Orthorhombic CuCo2Sn2 from first principles

The starting structure is a guess, made by putting other elements into another crystal's structure, and relaxing or resizing it with learned potentials.

Method
PBEsol: plane-wave DFT (GPAW), gave the structure
PET-OMat-S: machine-learned potential, relaxed for itself
r2SCAN: meta-GGA DFT (VASP), at the PBEsol geometry

Computing times, on virtual CPUs of a shared Intel Xeon server
Method | k-points | One run
PBEsol (GPAW) | 7×8×5 | 3.6 min on 8 CPUs
r2SCAN (VASP) | 7×8×5 | not given
TASK (VASP) | 7×8×5 | not given
PET-OMat-S | n/a | under 1 s on 1 CPU
PBEsol+DMFT (w2dynamics) | 8×8×6 | not given
One run is the wall time to compute the 10-atom cell from scratch, at fixed geometry with those k-points, plus any analysis of its bands, orbitals and charges, which differs between methods. DMFT's k-points and times are for primitive cells, which can have fewer atoms, and one run covers its bands and all the iterations of its loop.

The spins were started parallel, and another order may lie lower. The k-mesh alone can make changes of about 3% in the density of states, so its trend here is hardly resolved.

Structure
The crystal is orthorhombic (Pmma). Its primitive cell in JSON:
{"lattice_angstrom": [[0.0, 0.0, 5.168], [4.0659, 0.0, 0.0], [0.0, 7.0774, 0.0]], "species": ["Co", "Co", "Co", "Co", "Cu", "Cu", "Sn", "Sn", "Sn", "Sn"], "fractional": [[0.5, 0.0, 0.0], [0.0, 0.0, 0.0], [0.75, 0.0, 0.342], [0.25, 0.0, 0.658], [0.5, 0.5, 0.5], [0.0, 0.5, 0.5], [0.75, 0.0, 0.6961], [0.25, 0.0, 0.3039], [0.75, 0.5, 0.1275], [0.25, 0.5, 0.8725]]}

Properties
Property | Method and value
Formation energy (eV/atom) | PBEsol gives −0.131, PET-OMat-S gives −0.069
Spin moment per atom (μB) | PBEsol gives 0.11, r2SCAN gives 0.21
Volume per atom (Å³) | PBEsol gives 14.87, PET-OMat-S gives 15.59
Bulk modulus (GPa) | PET-OMat-S gives 129

It has no band gap in PBEsol, and the states at the Fermi level are mainly Co d. TASK in the program VASP disagrees on the spin moment per atom, giving 0.38 μB. Dynamical mean-field theory (PBEsol+DMFT in w2dynamics; U = 7.3 eV and J = 0.88 eV on Co d) describes the paramagnet at 600 K. Such results depend on U and J. The paramagnet is a Fermi liquid. It has a mass enhancement of 1.5 and no large unscreened d moment.

Stability
At 0 K, PET-OMat-S finds no imaginary vibration in a supercell of 40 atoms.